Relaxed surfaces of Sr2STe (R-3m)

Miller indices refer to the conventional cell with roughly a = 4.5 Å, c = 22.0 Å. A slab's termination, or an adsorbate's site, needn't be the most stable one. Unless it was free, the lattice is the bulk crystal's, which may come from another functional.

A (10-14) slab (5 S, 10 Sr and 5 Te atoms), relaxed in r2SCAN:
20
Lattice="4.4923 0 0 0 9.0371 0 0 0 28.342" pbc="T T F"
Te 2.246 2.318 7.6
Sr 0 4.761 7.807
S 2.246 6.879 7.918
Sr 0 8.962 7.959
Sr 2.246 6.975 10.906
S 0 0.069 10.975
Sr 2.246 2.17 11.005
Te 0 4.558 11.008
Sr 0 0.188 14.057
S 2.246 2.285 14.171
Te 2.246 6.804 14.171
Sr 0 4.383 14.285
Te 0 0.013 17.334
Sr 2.246 2.401 17.337
S 0 4.502 17.367
Sr 2.246 6.633 17.436
Sr 0 4.646 20.383
S 2.246 6.729 20.424
Sr 0 8.846 20.535
Te 2.246 2.253 20.742
